Relaxed surfaces of Ca2ScO3 (Immm)

Miller indices refer to the conventional cell with roughly a = 3.3 Å, b = 4.7 Å, c = 10.0 Å. A slab's termination, or an adsorbate's site, needn't be the most stable one. Unless it was free, the lattice is the bulk crystal's, which may come from another functional.

A (010) slab (8 Ca, 12 O and 4 Sc atoms), relaxed in RPBE with the first 12 atoms held:
24
Lattice="3.332 0 0 0 10.1098 0 0 0 22.1545" pbc="T T F"
O 0 0 9.888
Ca 1.666 1.689 9.888
O 0 3.521 9.888
Sc 1.666 5.055 9.888
O 0 6.589 9.888
Ca 1.666 8.421 9.888
Sc 0 0 12.266
O 1.666 1.534 12.266
Ca 0 3.366 12.266
O 1.666 5.055 12.266
Ca 0 6.744 12.266
O 1.666 8.576 12.266
Ca 0 3.364 7.386
Ca 0 6.746 7.386
O 1.666 1.487 7.546
O 1.666 8.623 7.546
Sc 0 0 7.678
O 1.666 5.055 7.769
O 0 0 14.385
Sc 1.666 5.055 14.476
O 0 3.568 14.608
O 0 6.542 14.608
Ca 1.666 1.691 14.769
Ca 1.666 8.419 14.769

A (010) slab (8 Ca, 12 O and 4 Sc atoms), relaxed in RPBE with the first 12 atoms held:
24
Lattice="3.332 0 0 0 10.1098 0 0 0 22.1545" pbc="T T F"
Ca 0 3.364 6.136
Ca 0 6.746 6.136
O 1.666 1.487 6.296
O 1.666 8.623 6.296
Sc 0 0 6.428
O 1.666 5.055 6.519
O 0 0 8.638
Ca 1.666 1.689 8.638
O 0 3.521 8.638
Sc 1.666 5.055 8.638
O 0 6.589 8.638
Ca 1.666 8.421 8.638
Ca 0 3.311 11.035
Ca 0 6.799 11.035
Sc 0 0 11.125
O 1.666 1.523 11.076
O 1.666 5.055 11.071
O 1.666 8.587 11.076
O 0 0 13.212
Sc 1.666 5.055 13.226
O 0 3.565 13.377
O 0 6.545 13.377
Ca 1.666 1.706 13.602
Ca 1.666 8.404 13.602

A (010) slab with H added as an adsorbate (16 Ca, 1 H, 24 O and 8 Sc atoms), relaxed in RPBE with the first 24 atoms held:
49
Lattice="6.664 0 0 0 10.1098 0 0 0 22.1545" pbc="T T F"
Ca 0 3.364 6.136
Ca 3.332 3.364 6.136
Ca 0 6.746 6.136
Ca 3.332 6.746 6.136
O 1.666 1.487 6.296
O 4.998 1.487 6.296
O 1.666 8.623 6.296
O 4.998 8.623 6.296
Sc 0 0 6.428
Sc 3.332 0 6.428
O 1.666 5.055 6.519
O 4.998 5.055 6.519
O 0 0 8.638
O 3.332 0 8.638
Ca 1.666 1.689 8.638
Ca 4.998 1.689 8.638
O 0 3.521 8.638
O 3.332 3.521 8.638
Sc 1.666 5.055 8.638
Sc 4.998 5.055 8.638
O 0 6.589 8.638
O 3.332 6.589 8.638
Ca 1.666 8.421 8.638
Ca 4.998 8.421 8.638
Ca 0 3.305 11.023
Ca 0 6.793 11.011
Ca 3.332 6.795 11.011
O 1.667 1.52 11.088
O 4.997 1.52 11.088
Ca 3.332 3.293 11.062
O 1.672 5.052 11.052
O 4.992 5.052 11.052
O 1.677 8.586 11.079
O 4.987 8.586 11.079
Sc 0 10.108 11.125
Sc 3.332 0.02 11.168
Sc 1.662 5.069 13.206
Sc 5.002 5.069 13.206
O 0 10.02 13.166
O 3.332 0.008 13.305
O 0 3.655 13.294
O 3.332 3.596 13.411
O 0 6.568 13.356
O 3.332 6.563 13.358
Ca 1.666 8.385 13.515
Ca 4.998 8.385 13.515
Ca 1.58 1.718 13.724
Ca 5.084 1.718 13.724
H 0 1.649 15.333

A (010) slab (16 Ca, 24 O and 8 Sc atoms), relaxed in RPBE with the first 24 atoms held:
48
Lattice="6.664 0 0 0 10.1098 0 0 0 22.1545" pbc="T T F"
Ca 0 3.364 6.136
Ca 3.332 3.364 6.136
Ca 0 6.746 6.136
Ca 3.332 6.746 6.136
O 1.666 1.487 6.296
O 4.998 1.487 6.296
O 1.666 8.623 6.296
O 4.998 8.623 6.296
Sc 0 0 6.428
Sc 3.332 0 6.428
O 1.666 5.055 6.519
O 4.998 5.055 6.519
O 0 0 8.638
O 3.332 0 8.638
Ca 1.666 1.689 8.638
Ca 4.998 1.689 8.638
O 0 3.521 8.638
O 3.332 3.521 8.638
Sc 1.666 5.055 8.638
Sc 4.998 5.055 8.638
O 0 6.589 8.638
O 3.332 6.589 8.638
Ca 1.666 8.421 8.638
Ca 4.998 8.421 8.638
Ca 0 3.31 11.036
Ca 3.332 3.31 11.036
Ca 0 6.8 11.036
Ca 3.332 6.8 11.036
Sc 0.001 0 11.131
Sc 3.331 0 11.131
O 1.666 1.52 11.079
O 4.998 1.521 11.081
O 1.666 5.055 11.073
O 4.998 5.055 11.073
O 1.666 8.59 11.079
O 4.998 8.589 11.081
O 0 0 13.214
O 3.332 0 13.214
Sc 1.666 5.055 13.226
Sc 4.998 5.055 13.227
O 0.001 3.567 13.379
O 3.331 3.567 13.379
O 0.001 6.543 13.379
O 3.331 6.543 13.379
Ca 1.666 1.706 13.609
Ca 4.998 1.705 13.602
Ca 1.666 8.404 13.609
Ca 4.998 8.405 13.602

A (010) slab with OH added as an adsorbate (16 Ca, 1 H, 25 O and 8 Sc atoms), relaxed in RPBE with the first 24 atoms held:
50
Lattice="6.664 0 0 0 10.1098 0 0 0 22.1545" pbc="T T F"
Ca 0 3.364 6.136
Ca 3.332 3.364 6.136
Ca 0 6.746 6.136
Ca 3.332 6.746 6.136
O 1.666 1.487 6.296
O 4.998 1.487 6.296
O 1.666 8.623 6.296
O 4.998 8.623 6.296
Sc 0 0 6.428
Sc 3.332 0 6.428
O 1.666 5.055 6.519
O 4.998 5.055 6.519
O 0 0 8.638
O 3.332 0 8.638
Ca 1.666 1.689 8.638
Ca 4.998 1.689 8.638
O 0 3.521 8.638
O 3.332 3.521 8.638
Sc 1.666 5.055 8.638
Sc 4.998 5.055 8.638
O 0 6.589 8.638
O 3.332 6.589 8.638
Ca 1.666 8.421 8.638
Ca 4.998 8.421 8.638
O 1.666 5.055 10.735
O 4.998 5.055 10.743
O 1.666 1.515 11.07
O 4.998 1.517 11.062
Ca 0.001 3.416 11.139
Ca 3.331 3.416 11.139
Ca 0.001 6.694 11.139
Ca 3.331 6.694 11.139
O 1.666 8.594 11.07
O 4.998 8.593 11.062
Sc 3.337 0 11.181
Sc 6.658 0 11.181
O 3.335 0 13.208
O 6.661 0 13.208
O 0.01 3.325 13.448
O 3.322 3.325 13.448
O 0.01 6.785 13.448
O 3.322 6.785 13.448
Ca 1.666 1.71 13.682
Ca 4.998 1.735 13.721
Ca 1.666 8.4 13.682
Ca 4.998 8.375 13.721
Sc 0.001 5.055 14.441
Sc 3.331 5.055 14.441
O 1.666 5.055 15.741
H 1.666 5.055 16.713

A (010) slab with N added as an adsorbate (16 Ca, 1 N, 24 O and 8 Sc atoms), relaxed in RPBE with the first 24 atoms held:
49
Lattice="6.664 0 0 0 10.1098 0 0 0 22.1545" pbc="T T F"
Ca 0 3.364 6.136
Ca 3.332 3.364 6.136
Ca 0 6.746 6.136
Ca 3.332 6.746 6.136
O 1.666 1.487 6.296
O 4.998 1.487 6.296
O 1.666 8.623 6.296
O 4.998 8.623 6.296
Sc 0 0 6.428
Sc 3.332 0 6.428
O 1.666 5.055 6.519
O 4.998 5.055 6.519
O 0 0 8.638
O 3.332 0 8.638
Ca 1.666 1.689 8.638
Ca 4.998 1.689 8.638
O 0 3.521 8.638
O 3.332 3.521 8.638
Sc 1.666 5.055 8.638
Sc 4.998 5.055 8.638
O 0 6.589 8.638
O 3.332 6.589 8.638
Ca 1.666 8.421 8.638
Ca 4.998 8.421 8.638
O 1.666 5.052 10.734
O 4.998 5.052 10.732
O 4.998 1.505 11.044
O 1.666 8.643 10.958
O 1.666 1.487 11.083
O 4.998 8.607 11.075
Ca 3.333 3.423 11.192
Ca 6.663 3.423 11.192
Ca 0.017 6.701 11.192
Ca 3.315 6.701 11.192
Sc 0.023 10.089 11.278
Sc 3.309 10.089 11.278
O 3.387 0.039 13.243
O 6.609 0.039 13.243
O 3.417 6.756 13.428
O 6.579 6.756 13.428
O 0.03 3.248 13.459
O 3.302 3.248 13.459
Ca 1.666 1.644 13.713
Ca 4.998 1.749 13.728
Ca 4.998 8.383 13.656
Sc 0.023 5.016 14.517
Sc 3.309 5.016 14.517
Ca 1.666 7.673 14.507
N 1.666 5.539 15.402

A (105) slab (14 Ca, 21 O and 7 Sc atoms), relaxed in r2SCAN:
42
Lattice="4.6653 0 0 -2.3326 9.5674 0 0 0 26.3571" pbc="T T F"
Ca 0 1.864 7.334
O 2.333 2.046 7.797
O 0 4.048 8.149
Sc 2.333 4.019 8.262
Ca 0 6.341 8.276
O 2.333 6.087 8.642
Ca 2.333 8.45 9.088
O 0 8.514 9.465
Sc 2.333 1.129 9.67
O 0 1.163 9.661
O 2.333 3.376 10.254
Ca 0 3.453 10.366
Ca 2.333 5.725 10.926
O 0 5.785 11.095
Sc 0 7.94 11.479
O 2.333 7.968 11.461
O 2.333 0.556 11.898
Ca 0 0.644 12.006
Ca 2.333 2.876 12.593
O 0 2.962 12.738
Sc 0 5.154 13.179
O 2.333 5.154 13.179
O 0 7.346 13.619
Ca 2.333 7.432 13.764
Ca 2.333 0.096 14.351
O 0 0.185 14.459
O 2.333 2.34 14.897
Sc 0 2.368 14.878
O 0 4.523 15.262
Ca 2.333 4.582 15.431
Ca 0 6.855 15.991
O 2.333 6.932 16.103
O 0 9.144 16.696
Sc 2.333 9.178 16.687
O 0 1.794 16.892
Ca 2.333 1.858 17.27
O 2.333 4.221 17.715
Ca 0 3.967 18.081
Sc 2.333 6.288 18.095
O 0 6.26 18.208
O 2.333 8.262 18.56
Ca 0 8.444 19.023

A (015) slab (12 Ca, 18 O and 6 Sc atoms), relaxed in r2SCAN with the first 16 atoms held:
36
Lattice="3.2712 0 0 1.6356 12.6762 0 0 0 27.9918" pbc="T T F"
Sc 1.636 4.494 11.784
O 3.271 9.377 12.224
Ca 3.271 1.695 12.404
O 1.636 6.64 12.698
Ca 3.271 11.585 12.992
O 3.271 3.903 13.172
Sc 1.636 8.786 13.612
O 1.636 0.993 14.051
Ca 3.271 5.987 14.231
O 1.636 10.933 14.525
Ca 1.636 3.202 14.82
O 3.271 8.195 15
Sc 3.271 0.403 15.439
O 1.636 5.286 15.879
Ca 3.271 10.28 16.058
O 3.271 2.549 16.353
Ca 1.636 11.896 7.467
O 3.271 0.976 8.879
O 3.271 11.256 9.04
Ca 3.271 3.233 9.169
Sc 1.636 0.416 9.982
Ca 1.636 10.193 10.343
O 3.271 4.977 10.646
O 1.636 2.441 10.923
Ca 3.271 7.196 11.021
O 1.636 12.319 11.404
Ca 1.636 7.416 16.621
O 3.271 12.616 16.562
Sc 3.271 4.609 17.293
O 1.636 9.392 17.617
Ca 1.636 1.78 18.017
O 3.271 6.669 18.141
O 1.636 4.092 18.398
Sc 3.271 8.635 19.033
Ca 1.636 5.897 19.871
O 1.636 8.127 20.05

A (110) slab (20 Ca, 30 O and 10 Sc atoms), relaxed in r2SCAN:
60
Lattice="5.7246 0 0 -0.0533 9.8843 0 0 0 28.412" pbc="T T F"
Ca 4.598 7.954 6.755
Ca 0.936 1.656 7.491
Sc 2.897 5.036 7.82
O 1.978 3.457 8.636
O 4.638 8.028 8.931
O 4.445 5.041 9.041
O 2.097 6.385 9.022
O 1.814 0.35 9.13
O 5.134 1.757 9.156
Ca 3.871 0.017 9.848
Ca 0.976 8.218 9.816
Ca 0.788 4.851 10.044
Ca 3.743 3.193 10.112
Sc 3.823 6.661 10.163
Sc 0.889 1.518 10.447
O 5.551 6.641 11.474
O 2.957 8.149 11.466
O 5.659 9.835 11.532
O 2.707 1.74 11.622
O 0.11 3.216 11.613
O 2.748 4.817 11.619
Ca 1.829 6.557 12.821
Sc 4.721 8.2 12.826
Ca 1.886 9.796 12.849
Ca 4.712 1.622 12.897
Sc 1.873 3.3 12.913
Ca 4.713 4.914 12.871
O 0.919 1.601 14.206
O 3.638 3.338 14.23
O 1.021 4.84 14.231
O 3.754 6.543 14.206
O 0.763 8.247 14.181
O 3.871 9.749 14.182
Ca 2.851 1.581 15.515
Ca 2.795 8.173 15.541
Sc 5.636 9.787 15.499
Ca 5.623 3.291 15.563
Sc 2.788 4.887 15.586
Ca 5.68 6.53 15.591
O 4.856 1.463 16.79
O 4.761 8.27 16.793
O 1.675 9.871 16.799
O 1.85 3.252 16.88
O 4.552 4.938 16.946
O 1.958 6.446 16.938
Sc 0.948 1.685 17.965
Sc 3.686 6.426 18.249
Ca 3.819 0.009 18.3
Ca 0.996 8.236 18.368
Ca 3.691 3.186 18.564
Ca 0.808 4.869 18.596
O 2.428 1.446 19.256
O 0.023 2.852 19.282
O 5.412 6.702 19.39
O 3.063 8.046 19.371
O 2.871 5.059 19.482
O 5.53 9.63 19.776
Sc 4.612 8.051 20.592
Ca 0.901 1.547 20.921
Ca 2.911 5.133 21.657
